Relaxed surfaces of LaCaCoNiAl4 (P21/m)

Miller indices refer to the conventional cell with roughly a = 8.3 Å, b = 7.1 Å, c = 5.6 Å, beta = 111.4°. A slab's termination, or an adsorbate's site, needn't be the most stable one. Unless it was free, the lattice is the bulk crystal's, which may come from another functional.

A (001) slab (16 Al, 4 Ca, 4 Co, 4 La and 4 Ni atoms), relaxed in RPBE:
32
Lattice="7.1926 0 0 0 8.2924 0 0 0 25.23" pbc="T T F"
Ca 5.394 4.136 7.998
La 5.394 8.23 8.042
Al 0.462 2.078 9.163
Al 3.134 2.078 9.163
Al 0.487 6.17 9.217
Al 3.11 6.17 9.217
Ni 1.798 0.001 9.598
Co 1.798 4.098 9.632
Co 5.394 6.304 10.049
Ni 5.394 2.018 10.15
Al 4.012 4.153 10.789
Al 6.777 4.153 10.789
Al 3.976 8.276 10.892
Al 6.813 8.276 10.892
La 1.798 2.157 12.13
Ca 1.798 6.164 12.118
Ca 5.394 2.129 13.112
La 5.394 6.135 13.1
Al 0.38 0.017 14.338
Al 3.216 0.017 14.338
Al 0.416 4.139 14.441
Al 3.181 4.139 14.441
Ni 1.798 6.275 15.08
Co 1.798 1.988 15.181
Ni 5.394 -0.001 15.632
Co 5.394 4.194 15.598
Al 4.083 2.122 16.013
Al 6.706 2.122 16.013
Al 4.059 6.215 16.067
Al 6.73 6.215 16.067
La 1.798 0.062 17.188
Ca 1.798 4.156 17.232

A (001) slab with N added as an adsorbate (16 Al, 4 Ca, 4 Co, 4 La, 1 N and 4 Ni atoms), relaxed in RPBE with the first 18 atoms held:
33
Lattice="7.1926 0 0 0 8.2924 0 0 0 25.23" pbc="T T F"
Ca 5.394 4.136 6.748
La 5.394 8.23 6.792
Al 0.462 2.078 7.913
Al 3.134 2.078 7.913
Al 0.487 6.17 7.967
Al 3.11 6.17 7.967
Ni 1.798 0.001 8.348
Co 1.798 4.098 8.382
Co 5.394 6.304 8.799
Ni 5.394 2.018 8.9
Al 4.012 4.153 9.539
Al 6.777 4.153 9.539
Al 3.976 8.276 9.642
Al 6.813 8.276 9.642
La 1.798 2.157 10.88
Ca 1.798 6.164 10.868
La 5.394 6.135 11.85
Ca 5.394 2.129 11.862
Al 3.17 0.026 13.145
Al 0.395 0.03 13.156
Al 0.401 4.108 13.217
Al 3.156 4.115 13.201
Ni 1.786 6.241 13.796
Co 1.81 2.036 13.928
Co 5.365 4.173 14.369
Ni 5.384 8.277 14.375
Al 4.099 2.09 14.712
Al 4.051 6.202 14.779
Al 6.729 6.198 14.813
Al 6.69 2.116 14.902
N 1.003 2.047 16.005
Ca 1.823 4.131 16.079
La 1.824 0.075 16.182

A (001) slab with N added as an adsorbate (16 Al, 4 Ca, 4 Co, 4 La, 1 N and 4 Ni atoms), relaxed in RPBE with the first 18 atoms held:
33
Lattice="7.1926 0 0 0 8.2924 0 0 0 25.23" pbc="T T F"
Ca 5.394 4.136 6.748
La 5.394 8.23 6.792
Al 0.462 2.078 7.913
Al 3.134 2.078 7.913
Al 0.487 6.17 7.967
Al 3.11 6.17 7.967
Ni 1.798 0.001 8.348
Co 1.798 4.098 8.382
Co 5.394 6.304 8.799
Ni 5.394 2.018 8.9
Al 4.012 4.153 9.539
Al 6.777 4.153 9.539
Al 3.976 8.276 9.642
Al 6.813 8.276 9.642
La 1.798 2.157 10.88
Ca 1.798 6.164 10.868
La 5.394 6.135 11.85
Ca 5.394 2.129 11.862
Al 0.388 0.015 13.112
Al 3.184 0.003 13.119
Al 0.398 4.126 13.177
Al 3.172 4.139 13.18
Co 1.785 2.029 13.797
Ni 1.847 6.246 13.825
Co 5.369 4.169 14.354
Ni 5.39 8.285 14.365
Al 4.066 2.098 14.72
Al 6.721 2.102 14.762
Al 4.112 6.211 14.781
Al 6.723 6.185 14.849
N 1.073 6.262 15.901
Ca 1.83 4.149 16.035
La 1.847 8.259 16.137
